Relaxed structures: Cd5OS4

In Cd5OS4, one S atom in 12 (site 2 of 2) was replaced by P or Te. All runs used one cell of 30 atoms, in which the atoms and the lattice relaxed.

P substituting for S (site 2 of 2) in Cd5OS4 (I-4m2), 1 in 12, spin-polarized, relaxed in HSE06:
30
Lattice="4.1079 4.0393 0 8.1963 -4.0196 0 -2.054 -2.0197 -14.1094" pbc="T T T"
Cd 2.073 -2.008 -14.1
Cd 10.225 -2.005 -14.1
S -0.003 -2.016 -12.653
S 4.125 -2.007 -12.603
S 8.172 -2.006 -12.603
Cd 4.095 -4.026 -11.065
Cd -0.004 -0.03 -11.067
Cd 4.105 0.037 -11.067
P 2.051 0.003 -9.622
S 6.125 -4.098 -9.542
S 6.173 0.085 -9.542
Cd 6.149 -2.007 -8.093
Cd 2.039 -1.97 -7.933
Cd 2.062 1.976 -7.933
O 4.12 -2.01 -7.063
O 8.178 -2.003 -7.063
O 4.105 2.023 -7.007
Cd 8.203 0.013 -6.07
Cd 8.183 -3.999 -6.039
Cd 4.115 -0.014 -6.039
S 2.051 0.003 -4.58
S 6.166 0.018 -4.572
S 10.239 0.008 -4.572
Cd 6.149 -2.007 -3.046
Cd 2.054 2.012 -3.032
Cd 6.155 2.034 -3.032
S 4.104 -2 -1.547
S 8.194 -2.013 -1.547
S 4.105 2.023 -1.544
Cd 8.203 0.013 -0.019

P substituting for S (site 2 of 2) in Cd5OS4 (I-4m2), 1 in 12, spin-polarized, relaxed in PBEsol (doubtful: it relaxed to a cell whose proportions differ from the given one's by over 8%):
30
Lattice="4.0503 4.0141 0 8.1026 -4.0162 0 -2.0251 -2.0071 -13.9311" pbc="T T T"
Cd 2.038 -2.01 -13.921
Cd 10.116 -2.007 -13.921
S 0 -2.007 -12.457
S 4.073 -2.001 -12.444
S 8.08 -2.016 -12.444
Cd 4.052 -4.016 -10.94
Cd 0.036 -0.011 -10.909
Cd 4.014 0.01 -10.909
S 6.065 -4.047 -9.443
P 2.025 0 -9.429
S 6.088 0.03 -9.443
Cd 6.077 -2.008 -7.962
Cd 2.027 -1.983 -7.896
Cd 2.024 1.982 -7.896
O 4.076 -2.022 -6.963
O 8.078 -1.995 -6.963
O 4.051 2.007 -6.936
Cd 8.111 -4.003 -5.991
Cd 4.043 -0.014 -5.991
Cd 8.102 -0.001 -5.971
S 2.025 0 -4.502
S 6.07 0.007 -4.508
S 10.134 -0.01 -4.508
Cd 6.077 -2.008 -3.018
Cd 2.032 2.004 -2.998
Cd 6.07 2.01 -2.998
S 4.056 -2 -1.521
S 8.098 -2.017 -1.521
S 4.051 2.007 -1.504
Cd 8.102 -0.001 -0.026

P substituting for S (site 2 of 2) in Cd5OS4 (I-4m2), 1 in 12, spin-polarized, relaxed in r2SCAN:
30
Lattice="4.1201 4.0519 0 8.2181 -4.0295 0 -2.0601 -2.026 -13.9525" pbc="T T T"
Cd 2.078 -2.015 -13.938
Cd 10.253 -2.007 -13.938
S -0.004 -2.022 -12.499
S 4.137 -2.005 -12.454
S 8.194 -2.017 -12.454
Cd 4.105 -4.037 -10.936
Cd 0.017 -0.032 -10.913
Cd 4.096 0.039 -10.913
P 2.056 0.004 -9.466
S 6.141 -4.104 -9.425
S 6.19 0.082 -9.425
Cd 6.165 -2.011 -7.983
Cd 2.046 -1.977 -7.828
Cd 2.066 1.984 -7.828
O 4.134 -2.016 -6.993
O 8.197 -2.006 -6.993
O 4.116 2.03 -6.932
Cd 8.206 -4.01 -6.003
Cd 4.125 -0.013 -6.003
Cd 8.226 0.015 -6.036
S 2.056 0.004 -4.547
S 6.183 0.021 -4.544
S 10.268 0.008 -4.544
Cd 6.165 -2.011 -3.03
Cd 2.061 2.018 -3.009
Cd 6.172 2.041 -3.009
S 4.117 -2.004 -1.536
S 8.214 -2.018 -1.536
S 4.116 2.03 -1.53
Cd 8.226 0.015 -0.019

Te substituting for S (site 2 of 2) in Cd5OS4 (I-4m2), 1 in 12, relaxed in HSE06:
30
Lattice="4.1182 4.1106 0 8.2338 -4.108 0 -2.0591 -2.0553 -14.0502" pbc="T T T"
S 0 -2.055 -12.633
S 4.149 -2.091 -12.593
S 8.203 -2.016 -12.593
Cd 8.048 -4.105 -11.151
Cd 4.303 -0.003 -11.151
Cd 4.116 -4.109 -11.012
S 6.134 -4.073 -9.49
Te 2.059 0 -9.523
S 6.217 -0.034 -9.49
Cd 6.176 -2.054 -7.958
Cd 2.054 -2.188 -7.855
Cd 10.297 -1.919 -7.855
O 4.138 -2.085 -6.953
O 8.213 -2.022 -6.953
O 4.118 2.056 -6.92
Cd 0.036 0.027 -6.026
Cd 4.081 -0.026 -6.026
Cd 8.235 0.002 -5.964
S 2.059 0 -4.517
S 6.15 0.009 -4.54
S 10.32 -0.005 -4.54
Cd 6.176 -2.054 -3.055
Cd 2.065 2.055 -3.038
Cd 6.171 2.056 -3.038
S 8.232 -2.064 -1.553
S 4.119 -2.043 -1.553
S 4.118 2.056 -1.541
Cd 8.235 0.002 -0.078
Cd 4.145 0.013 -0.039
Cd 12.325 -0.01 -0.039

Te substituting for S (site 2 of 2) in Cd5OS4 (I-4m2), 1 in 12, relaxed in PBEsol (doubtful: it relaxed to a cell whose proportions differ from the given one's by over 8%):
30
Lattice="4.0873 4.0812 0 8.1706 -4.0772 0 -2.0437 -2.0406 -13.8629" pbc="T T T"
S -0.001 -2.04 -12.466
S 4.116 -2.075 -12.427
S 8.14 -2.001 -12.427
Cd 7.989 -4.074 -11.005
Cd 4.268 -0.001 -11.005
Cd 4.085 -4.079 -10.874
S 6.086 -4.041 -9.372
Te 2.043 0.001 -9.385
S 6.17 -0.035 -9.372
Cd 6.128 -2.038 -7.855
Cd 2.038 -2.187 -7.745
Cd 10.218 -1.889 -7.745
O 4.11 -2.072 -6.861
O 8.147 -2.004 -6.861
O 4.087 2.041 -6.822
Cd 0.042 0.03 -5.951
Cd 4.044 -0.029 -5.951
Cd 8.172 0.003 -5.873
S 2.043 0.001 -4.45
S 6.097 0.01 -4.477
S 10.247 -0.005 -4.477
Cd 6.128 -2.038 -3.016
Cd 2.05 2.041 -2.996
Cd 6.123 2.041 -2.996
S 4.088 -2.027 -1.533
S 8.169 -2.049 -1.533
S 4.087 2.041 -1.518
Cd 8.172 0.003 -0.08
Cd 4.114 0.012 -0.039
Cd 12.23 -0.007 -0.039

Te substituting for S (site 2 of 2) in Cd5OS4 (I-4m2), 1 in 12, relaxed in r2SCAN:
30
Lattice="4.1287 4.1203 0 8.254 -4.1169 0 -2.0644 -2.0602 -13.9185" pbc="T T T"
S -0.001 -2.06 -12.514
S 4.16 -2.096 -12.471
S 8.221 -2.019 -12.471
Cd 8.064 -4.114 -11.038
Cd 4.318 -0.002 -11.038
Cd 4.126 -4.118 -10.899
S 6.147 -4.079 -9.384
Te 2.064 0.001 -9.415
S 6.234 -0.037 -9.384
Cd 6.191 -2.058 -7.852
Cd 2.059 -2.2 -7.75
Cd 10.322 -1.916 -7.75
O 4.149 -2.09 -6.885
O 8.233 -2.026 -6.885
O 4.128 2.061 -6.849
Cd 0.042 0.028 -5.999
Cd 4.086 -0.026 -5.999
Cd 8.255 0.002 -5.925
S 2.064 0.001 -4.488
S 6.16 0.011 -4.517
S 10.35 -0.006 -4.517
Cd 6.191 -2.058 -3.043
Cd 2.071 2.061 -3.021
Cd 6.185 2.061 -3.021
S 8.252 -2.069 -1.547
S 4.13 -2.047 -1.547
S 4.128 2.061 -1.532
Cd 8.255 0.002 -0.082
Cd 4.157 0.013 -0.039
Cd 12.353 -0.008 -0.039
